Relaxed structures: P63/mmc ScAl3C3(0001) on R-3m CuAlO2(11-20)

6 cells of ScAl3C3(0001) on 2 of CuAlO2(11-20), with [11-20] along [2-201]; the film is strained by −2.1% and −2.4% in the plane and +1.1% along its normal. The learned potential PET-MAD placed the film on the substrate, for up to three pairs of terminations. DFT then relaxed up to 6 Å on each side of the interface, with the rest of the substrate held and the rest of the film rigid, and the same atoms of each slab alone.

The interface (80 Al, 54 C, 26 Cu, 52 O and 18 Sc atoms), relaxed in r2SCAN+rVV10:
230
Lattice="-3.2728 5.6484 0 -6.5456 -5.6484 0 0 0 57.6" pbc="T T F"
O -6.728 -3.794 7.137
O -4.725 -1.868 7.132
O -5.091 1.855 7.137
O -3.089 3.781 7.132
Cu -4.908 -0.007 7.195
Cu -3.272 5.642 7.195
Al -6.545 2.819 7.384
Al -1.636 2.819 7.384
Al -5.729 -2.827 8.466
Al -4.092 2.822 8.466
O -7.311 -1.838 8.618
O -2.402 -1.838 8.618
O -7.417 1.834 8.62
O -2.507 1.834 8.62
Cu -7.366 -0.002 8.661
Cu -2.457 -0.002 8.661
O -6.56 -3.784 9.997
O -4.896 -1.866 9.996
Cu -9.817 -0.001 10.007
Cu -4.908 -0.001 10.007
O -4.924 1.864 9.997
O -3.26 3.783 9.996
Al -3.274 -2.825 10.063
Al -1.637 2.824 10.063
Al -5.729 -2.823 11.411
O -7.361 -1.857 11.445
O -2.452 -1.857 11.445
Cu -7.363 -0.001 11.444
Cu -2.454 0 11.444
O -7.367 1.856 11.446
O -2.458 1.856 11.446
Al -4.092 2.825 11.411
O -6.546 -3.786 12.854
Al -3.273 -2.824 12.854
O -4.909 -1.862 12.854
Cu -4.909 0 12.854
Cu 0 0 12.854
O -4.909 1.862 12.854
Al -1.636 2.824 12.854
O -3.273 3.786 12.854
Al -5.727 -2.824 14.271
O -7.364 -1.862 14.271
O -2.455 -1.862 14.271
Cu -7.364 0 14.271
Cu -2.455 0 14.271
O -7.364 1.862 14.271
O -2.455 1.862 14.271
Al -4.091 2.824 14.271
O -6.546 -3.786 15.689
Al -3.273 -2.824 15.689
O -4.909 -1.862 15.689
Cu -4.909 0 15.689
Cu 0 0 15.689
O -4.909 1.862 15.689
Al -1.636 2.824 15.689
O -3.273 3.786 15.689
Al -5.727 -2.824 17.106
O -7.364 -1.862 17.106
O -2.455 -1.862 17.106
Cu -7.364 0 17.106
Cu -2.455 0 17.106
O -7.364 1.862 17.106
O -2.455 1.862 17.106
Al -4.091 2.824 17.106
O -6.546 -3.786 18.523
Al -3.273 -2.824 18.523
O -4.909 -1.862 18.523
Cu -4.909 0 18.523
Cu 0 0 18.523
O -4.909 1.862 18.523
Al -1.636 2.824 18.523
O -3.273 3.786 18.523
O -7.362 -1.849 19.937
O -2.477 -1.848 19.947
Cu -7.365 0.01 19.94
Cu -2.467 0.003 19.915
O -2.457 1.857 19.934
Al -4.108 2.828 19.939
Al -5.727 -2.822 19.964
O -7.37 1.866 19.972
Cu -0.01 0.008 21.205
Al -8.189 -2.806 21.345
Cu -4.936 0.004 21.293
O -4.946 1.875 21.33
O -3.282 3.792 21.308
O -6.561 -3.778 21.362
Al -3.291 -2.807 21.424
O -4.92 -1.867 21.401
Cu -2.502 -0.007 22.677
O -2.522 1.847 22.741
O -7.359 -1.833 22.792
O -2.468 -1.834 22.832
Cu -7.399 0.005 22.762
Al -4.154 2.846 22.799
Al -5.733 -2.798 22.903
O -7.416 1.843 22.912
Cu -0.116 0.159 23.635
Cu -4.844 0.019 23.824
O -4.947 1.795 24.049
O -3.184 3.938 23.96
Al -1.747 2.746 24.126
O -6.71 -3.726 24.179
O -4.777 -1.8 24.253
Al -6.535 2.519 24.461
Sc -3.014 -0.683 25.739
Sc -6.14 -1.21 25.859
Sc -3.004 4.698 25.851
C -6.263 2.898 26.523
C -7.837 -0.05 26.828
C -2.9 2.877 26.891
C -1.342 -0.052 27.028
C -4.568 -0.049 27.066
C -6.2 -2.713 27.304
Al -6.252 1.062 27.446
Al -6.184 -4.607 27.578
Al -2.925 1.097 27.638
Al -4.658 3.575 27.578
Al -4.452 -2.004 27.715
Al -7.903 -1.92 27.747
Al -6.215 -2.797 29.508
Al -4.595 0.016 29.453
Al -1.309 -0.013 29.484
C -6.234 0.972 29.589
C -4.601 3.733 29.622
C -6.232 -4.701 29.661
C -7.874 -1.857 29.728
C -4.544 -1.872 29.705
Al -7.867 0.029 29.709
C -2.945 0.955 29.657
Al -2.947 2.833 29.813
Al -6.221 2.82 29.91
Al -6.221 -4.701 31.697
Al -7.857 -1.876 31.697
Al -4.585 -1.876 31.697
Al -6.221 0.948 31.697
Al -2.948 0.948 31.697
Al -4.585 3.772 31.697
C -6.221 -2.816 32.426
C -7.858 0.008 32.426
C -4.585 0.008 32.426
C -1.312 0.008 32.426
C -6.221 2.832 32.426
C -2.948 2.832 32.426
Sc -4.585 -3.759 33.888
Sc -6.221 -0.935 33.888
Sc -2.948 -0.935 33.888
Sc -4.585 1.889 33.888
Sc -1.312 1.889 33.888
Sc -2.948 4.713 33.888
C -6.221 -4.702 35.349
C -7.858 -1.878 35.349
C -4.585 -1.878 35.349
C -6.221 0.946 35.349
C -2.949 0.946 35.349
C -4.585 3.77 35.349
Al -6.221 -2.818 36.08
Al -7.858 0.006 36.08
Al -4.585 0.006 36.08
Al -1.312 0.006 36.08
Al -6.221 2.831 36.08
Al -2.949 2.831 36.08
Al -6.221 -4.704 38.108
C -6.221 -2.818 38.107
Al -7.857 -1.88 38.108
Al -4.585 -1.88 38.108
C -7.857 0.006 38.107
C -4.585 0.006 38.107
C -1.312 0.006 38.107
Al -6.221 0.944 38.108
Al -2.948 0.944 38.108
C -6.221 2.831 38.107
C -2.948 2.831 38.107
Al -4.585 3.768 38.108
Al -6.221 -2.818 40.134
Al -7.857 0.006 40.134
Al -4.585 0.006 40.134
Al -1.312 0.006 40.134
Al -6.221 2.83 40.134
Al -2.948 2.83 40.134
C -6.221 -4.702 40.863
C -7.858 -1.878 40.863
C -4.585 -1.878 40.863
C -6.221 0.946 40.863
C -2.948 0.946 40.863
C -4.585 3.77 40.863
Sc -4.585 -3.759 42.325
Sc -6.221 -0.935 42.325
Sc -2.948 -0.935 42.325
Sc -4.585 1.889 42.325
Sc -1.312 1.889 42.325
Sc -2.948 4.713 42.325
C -6.221 -2.816 43.786
C -7.858 0.008 43.786
C -4.585 0.008 43.786
C -1.312 0.008 43.786
C -6.221 2.832 43.786
C -2.948 2.832 43.786
Al -6.221 -4.7 44.517
Al -7.858 -1.876 44.517
Al -4.585 -1.876 44.517
Al -6.221 0.948 44.517
Al -2.949 0.948 44.517
Al -4.585 3.772 44.517
C -6.222 -4.694 46.497
Al -6.222 -2.806 46.523
C -6.222 0.954 46.497
C -2.95 0.954 46.497
Al -6.222 2.842 46.523
Al -2.949 2.842 46.523
C -7.858 -1.888 46.593
C -4.585 -1.888 46.593
Al -7.859 -0.002 46.626
Al -4.586 -0.002 46.626
Al -1.313 -0.002 46.626
C -4.585 3.76 46.593
Al -6.22 -4.749 48.471
Al -6.22 0.899 48.471
Al -2.948 0.899 48.471
Al -7.857 -1.802 48.755
Al -4.585 -1.802 48.755
Al -4.585 3.846 48.755
C -7.856 0.103 49.086
C -4.584 0.103 49.086
C -1.311 0.103 49.086
C -6.22 -2.921 49.428
C -6.22 2.727 49.428
C -2.947 2.727 49.428
Sc -4.585 -3.953 50.44
Sc -4.585 1.695 50.44
Sc -1.313 1.695 50.44

The strained slab of P63/mmc ScAl3C3(0001) alone (54 Al, 54 C and 18 Sc atoms), relaxed in r2SCAN+rVV10:
126
Lattice="-3.2728 5.6484 0 -6.5456 -5.6484 0 0 0 38.4" pbc="T T F"
Sc -6.279 -1.066 6.923
Sc -3.02 -0.992 6.859
Sc -3.028 4.576 6.916
C -7.928 -0.042 7.895
C -4.654 -0.032 7.924
C -1.382 -0.031 7.907
C -6.29 2.948 8.051
C -6.285 -2.689 8.261
C -3.026 2.963 8.26
Al -6.289 -4.59 8.607
Al -6.296 1.089 8.592
Al -3.015 1.068 8.621
Al -4.604 -1.92 8.833
Al -4.705 3.733 8.833
Al -7.928 -1.881 8.86
C -6.291 -4.669 10.741
Al -6.289 -2.777 10.671
C -6.292 0.987 10.728
C -3.019 0.984 10.743
Al -3.021 2.877 10.678
C -7.926 -1.825 10.843
C -4.647 -1.83 10.828
Al -7.928 0.057 10.826
Al -4.655 0.055 10.784
Al -1.383 0.057 10.809
C -4.665 3.82 10.828
Al -6.291 2.867 10.857
Al -6.292 -4.655 12.817
Al -7.928 -1.831 12.817
Al -4.656 -1.831 12.817
Al -6.292 0.993 12.817
Al -3.019 0.993 12.817
Al -4.656 3.817 12.817
C -6.292 -2.771 13.546
C -7.929 0.053 13.546
C -4.656 0.053 13.546
C -1.383 0.053 13.546
C -6.292 2.877 13.546
C -3.019 2.877 13.546
Sc -4.656 -3.714 15.008
Sc -6.292 -0.89 15.008
Sc -3.019 -0.89 15.008
Sc -4.656 1.934 15.008
Sc -1.383 1.934 15.008
Sc -3.019 4.758 15.008
C -6.292 -4.657 16.469
C -7.929 -1.833 16.469
C -4.656 -1.833 16.469
C -6.292 0.991 16.469
C -3.02 0.991 16.469
C -4.656 3.815 16.469
Al -6.293 -2.773 17.2
Al -7.929 0.052 17.2
Al -4.656 0.052 17.2
Al -1.383 0.052 17.2
Al -6.293 2.876 17.2
Al -3.02 2.876 17.2
Al -6.292 -4.659 19.228
C -6.292 -2.773 19.227
Al -7.928 -1.835 19.228
Al -4.656 -1.835 19.228
C -7.928 0.052 19.227
C -4.655 0.052 19.227
C -1.383 0.052 19.227
Al -6.292 0.989 19.228
Al -3.019 0.989 19.228
C -6.292 2.876 19.227
C -3.019 2.876 19.227
Al -4.656 3.813 19.228
Al -6.292 -2.773 21.254
Al -7.928 0.051 21.254
Al -4.656 0.051 21.254
Al -1.383 0.051 21.254
Al -6.292 2.876 21.254
Al -3.019 2.876 21.254
C -6.292 -4.657 21.983
C -7.929 -1.833 21.983
C -4.656 -1.833 21.983
C -6.292 0.991 21.983
C -3.019 0.991 21.983
C -4.656 3.815 21.983
Sc -4.656 -3.714 23.445
Sc -6.292 -0.89 23.445
Sc -3.019 -0.89 23.445
Sc -4.656 1.934 23.445
Sc -1.383 1.934 23.445
Sc -3.019 4.759 23.445
C -6.292 -2.771 24.906
C -7.929 0.053 24.906
C -4.656 0.053 24.906
C -1.383 0.053 24.906
C -6.292 2.878 24.906
C -3.019 2.878 24.906
Al -6.292 -4.655 25.637
Al -7.929 -1.831 25.637
Al -4.656 -1.831 25.637
Al -6.292 0.993 25.637
Al -3.019 0.993 25.637
Al -4.656 3.817 25.637
C -6.293 -4.649 27.617
Al -6.293 -2.761 27.643
C -6.293 0.999 27.617
C -3.021 0.999 27.617
Al -6.293 2.887 27.643
Al -3.02 2.887 27.643
C -7.929 -1.843 27.712
C -4.656 -1.843 27.712
Al -7.93 0.043 27.746
Al -4.657 0.043 27.746
Al -1.384 0.043 27.746
C -4.656 3.806 27.712
Al -6.291 -4.704 29.59
Al -6.291 0.944 29.59
Al -3.019 0.944 29.59
Al -7.928 -1.757 29.875
Al -4.656 -1.757 29.875
Al -4.656 3.891 29.875
C -7.928 0.148 30.206
C -4.655 0.148 30.206
C -1.382 0.148 30.206
C -6.291 -2.876 30.547
C -6.291 2.772 30.547
C -3.018 2.772 30.547
Sc -4.656 -3.908 31.56
Sc -4.656 1.74 31.56
Sc -1.384 1.74 31.56
